Relaxed surfaces of Ca2Ir2O7 (Fd-3m)

Miller indices refer to the conventional cell with roughly a = 10.3 Å. A slab's termination, or an adsorbate's site, needn't be the most stable one. Unless it was free, the lattice is the bulk crystal's, which may come from another functional.

A (111) slab (8 Ca, 8 Ir and 28 O atoms, net moment 0.5 μB), relaxed in RPBE with the first 18 atoms held:
44
Lattice="7.3352 0 0 -3.6676 6.3525 0 0 0 25.5012" pbc="T T F"
O 0.393 2.344 11.146
O 3.275 2.344 11.146
O 1.834 4.84 11.146
Ir 1.834 1.059 11.574
Ca 5.501 1.059 11.574
Ir 0 4.235 11.574
Ir 3.668 4.235 11.574
O -1.834 3.63 12.002
O -3.275 6.126 12.002
O -0.393 6.126 12.002
O 1.834 1.512 13.499
O 0.393 4.008 13.499
O 3.275 4.008 13.499
O 5.501 1.059 13.82
Ca 0 0 14.569
Ca 3.668 0 14.569
Ca -1.834 3.176 14.569
Ir 1.834 3.176 14.569
O -1.834 3.682 7.594
O -3.23 6.1 7.594
O -0.438 6.1 7.594
O 1.834 3.176 7.909
Ca 0.01 2.123 8.543
Ca 3.658 2.123 8.543
Ir -1.834 5.294 8.476
Ca 1.834 5.283 8.543
O 5.501 1.059 9.277
O 1.834 0.592 9.68
O -0.404 4.468 9.68
O 4.072 4.468 9.68
O -1.834 5.294 15.434
O 0.342 2.315 15.602
O 3.325 2.315 15.602
O 1.834 4.899 15.602
O 4.03 0.209 17.453
O 6.973 0.209 17.453
Ir 0.05 2.146 17.537
Ir 3.618 2.146 17.537
O 5.501 2.758 17.453
Ir 1.834 5.236 17.537
Ca -1.834 5.294 17.562
O 1.834 1.506 17.96
O 0.387 4.011 17.96
O 3.28 4.011 17.96

A (111) slab (8 Ca, 8 Ir and 28 O atoms, net moment 0.5 μB), relaxed in RPBE with the first 22 atoms held:
44
Lattice="7.3352 0 0 -3.6676 6.3525 0 0 0 25.5012" pbc="T T F"
O -1.834 3.682 6.344
O -3.23 6.1 6.344
O -0.438 6.1 6.344
O 1.834 3.176 6.659
Ir -1.834 5.294 7.226
Ca 0.01 2.123 7.293
Ca 3.658 2.123 7.293
Ca 1.834 5.283 7.293
O 5.501 1.059 8.027
O 1.834 0.592 8.43
O -0.404 4.468 8.43
O 4.072 4.468 8.43
O 0.393 2.344 9.896
O 3.275 2.344 9.896
O 1.834 4.84 9.896
Ir 1.834 1.059 10.324
Ca 5.501 1.059 10.324
Ir 0 4.235 10.324
Ir 3.668 4.235 10.324
O -1.834 3.63 10.752
O -3.275 6.126 10.752
O -0.393 6.126 10.752
O 1.834 1.496 12.261
O 0.379 4.016 12.261
O 3.289 4.016 12.261
O 5.501 1.059 12.582
Ca -1.834 3.202 13.211
Ca -3.645 6.339 13.211
Ca -0.023 6.339 13.211
Ir 1.834 3.176 13.349
O -1.834 5.294 14.16
O 0.341 2.315 14.359
O 3.326 2.315 14.359
O 1.834 4.9 14.359
O 4.039 0.215 16.25
O 6.964 0.215 16.25
Ir 0.045 2.144 16.287
Ir 3.623 2.144 16.287
O 5.501 2.747 16.25
Ir 1.834 5.242 16.287
Ca -1.834 5.294 16.287
O 1.834 1.505 16.695
O 0.386 4.012 16.695
O 3.282 4.012 16.695

A (111) slab (8 Ca, 8 Ir and 28 O atoms, net moment 0.5 μB), relaxed in RPBE with the first 22 atoms held:
44
Lattice="7.3352 0 0 -3.6676 6.3525 0 0 0 25.5012" pbc="T T F"
O 1.834 1.506 6.291
O 0.387 4.011 6.291
O 3.28 4.011 6.291
Ir 0.05 2.146 6.714
Ir 3.618 2.146 6.714
Ir 1.834 5.236 6.714
Ca -1.834 5.294 6.689
O 4.03 0.209 6.798
O 6.973 0.209 6.798
O 5.501 2.758 6.798
O 0.342 2.315 8.65
O 3.325 2.315 8.65
O 1.834 4.899 8.65
O -1.834 5.294 8.817
Ca 0 0 9.682
Ca 3.668 0 9.682
Ca -1.834 3.176 9.682
Ir 1.834 3.176 9.682
O 5.501 1.059 10.431
O 1.834 1.512 10.752
O 0.393 4.008 10.752
O 3.275 4.008 10.752
O -1.834 3.621 12.208
O -3.282 6.13 12.208
O -0.385 6.13 12.208
Ir 1.834 1.063 12.667
Ca 5.501 1.059 12.692
Ir 0.003 4.233 12.667
Ir 3.664 4.233 12.667
O 0.387 2.341 13.102
O 3.281 2.341 13.102
O 1.834 4.847 13.102
O 1.834 0.585 14.557
O -0.41 4.472 14.557
O 4.078 4.472 14.557
O 5.501 1.059 14.981
Ca 0.01 2.123 15.709
Ca 3.658 2.123 15.709
Ca 1.834 5.282 15.709
Ir -1.834 5.294 15.763
O 1.834 3.176 16.337
O -1.834 3.683 16.648
O -3.229 6.099 16.648
O -0.439 6.099 16.648

A (111) slab with O added as an adsorbate (8 Ca, 8 Ir and 29 O atoms, net moment 0.3 μB), relaxed in RPBE with the first 22 atoms held:
45
Lattice="7.3352 0 0 -3.6676 6.3525 0 0 0 25.5012" pbc="T T F"
O -1.834 3.682 6.344
O -3.23 6.1 6.344
O -0.438 6.1 6.344
O 1.834 3.176 6.659
Ir -1.834 5.294 7.226
Ca 0.01 2.123 7.293
Ca 3.658 2.123 7.293
Ca 1.834 5.283 7.293
O 5.501 1.059 8.027
O 1.834 0.592 8.43
O -0.404 4.468 8.43
O 4.072 4.468 8.43
O 0.393 2.344 9.896
O 3.275 2.344 9.896
O 1.834 4.84 9.896
Ir 1.834 1.059 10.324
Ca 5.501 1.059 10.324
Ir 0 4.235 10.324
Ir 3.668 4.235 10.324
O -1.834 3.63 10.752
O -3.275 6.126 10.752
O -0.393 6.126 10.752
O 3.282 4.013 12.242
O 1.818 1.5 12.251
O 0.375 4 12.251
O 5.521 1.07 12.574
Ca -0.006 6.349 13.205
Ca 0.03 0.031 13.319
Ca -1.792 3.187 13.319
Ir 1.819 3.168 13.322
O -1.794 5.317 14.133
O 3.343 2.348 14.295
O 1.871 4.898 14.295
O 0.43 2.366 14.493
O 6.95 0.171 15.941
O 5.457 2.757 15.941
O 4.027 0.207 16.092
Ir 3.566 2.11 16.214
Ir 1.777 5.209 16.214
Ca -1.862 5.277 16.267
Ir -0.057 2.085 16.441
O 3.185 3.957 16.647
O 1.814 1.46 16.74
O 0.338 4.017 16.74
O -0.498 1.83 18.147

A (111) slab with O2H added as an adsorbate (8 Ca, 1 H, 8 Ir and 30 O atoms, net moment 0.1 μB), relaxed in RPBE with the first 22 atoms held:
47
Lattice="7.3352 0 0 -3.6676 6.3525 0 0 0 25.5012" pbc="T T F"
O -1.834 3.682 6.344
O -3.23 6.1 6.344
O -0.438 6.1 6.344
O 1.834 3.176 6.659
Ir -1.834 5.294 7.226
Ca 0.01 2.123 7.293
Ca 3.658 2.123 7.293
Ca 1.834 5.283 7.293
O 5.501 1.059 8.027
O 1.834 0.592 8.43
O -0.404 4.468 8.43
O 4.072 4.468 8.43
O 0.393 2.344 9.896
O 3.275 2.344 9.896
O 1.834 4.84 9.896
Ir 1.834 1.059 10.324
Ca 5.501 1.059 10.324
Ir 0 4.235 10.324
Ir 3.668 4.235 10.324
O -1.834 3.63 10.752
O -3.275 6.126 10.752
O -0.393 6.126 10.752
O 0.384 3.999 12.239
O 3.284 4.006 12.232
O 1.829 1.506 12.251
O 5.522 1.074 12.567
Ca 0.041 0.041 13.293
Ca 3.658 0.042 13.284
Ir 1.841 3.176 13.307
Ca -1.804 3.175 13.364
O -1.82 5.317 14.128
O 1.835 4.92 14.255
O 3.328 2.421 14.373
O 0.423 2.376 14.465
O 4.092 0.226 15.847
O 5.528 2.753 15.9
O 7.016 0.152 16.011
Ir 1.847 5.21 16.168
Ir 3.662 2.088 16.309
Ca -1.802 5.246 16.274
Ir 0.041 2.074 16.428
O 1.849 1.418 16.651
O 0.43 4.037 16.706
O 3.238 3.959 16.683
O -0.464 1.958 18.139
O 4.087 1.776 18.185
H 5.065 1.84 18.32

A (111) slab with O2H added as an adsorbate (8 Ca, 1 H, 8 Ir and 30 O atoms, net moment 0.5 μB), relaxed in RPBE with the first 22 atoms held:
47
Lattice="7.3352 0 0 -3.6676 6.3525 0 0 0 25.5012" pbc="T T F"
O -1.834 3.682 6.344
O -3.23 6.1 6.344
O -0.438 6.1 6.344
O 1.834 3.176 6.659
Ir -1.834 5.294 7.226
Ca 0.01 2.123 7.293
Ca 3.658 2.123 7.293
Ca 1.834 5.283 7.293
O 5.501 1.059 8.027
O 1.834 0.592 8.43
O -0.404 4.468 8.43
O 4.072 4.468 8.43
O 0.393 2.344 9.896
O 3.275 2.344 9.896
O 1.834 4.84 9.896
Ir 1.834 1.059 10.324
Ca 5.501 1.059 10.324
Ir 0 4.235 10.324
Ir 3.668 4.235 10.324
O -1.834 3.63 10.752
O -3.275 6.126 10.752
O -0.393 6.126 10.752
O 3.286 4.013 12.242
O 1.82 1.501 12.254
O 0.374 4.006 12.253
O 5.508 1.062 12.568
Ca -0.006 6.344 13.225
Ca 0.026 0.038 13.309
Ca -1.791 3.187 13.275
Ir 1.825 3.174 13.325
O -1.81 5.298 14.119
O 3.328 2.33 14.31
O 1.852 4.89 14.313
O 0.375 2.357 14.431
O 4.039 0.214 16.014
O 6.983 0.202 15.951
O 5.496 2.788 16.047
Ir 3.622 2.142 16.209
Ir 1.828 5.247 16.218
Ca -1.832 5.302 16.25
Ir 0.024 2.131 16.385
O 1.863 1.487 16.711
O 0.397 4.035 16.75
O 3.264 4.009 16.658
O -0.335 1.82 18.294
O 5.731 1.07 18.522
H 5.817 0.948 19.488
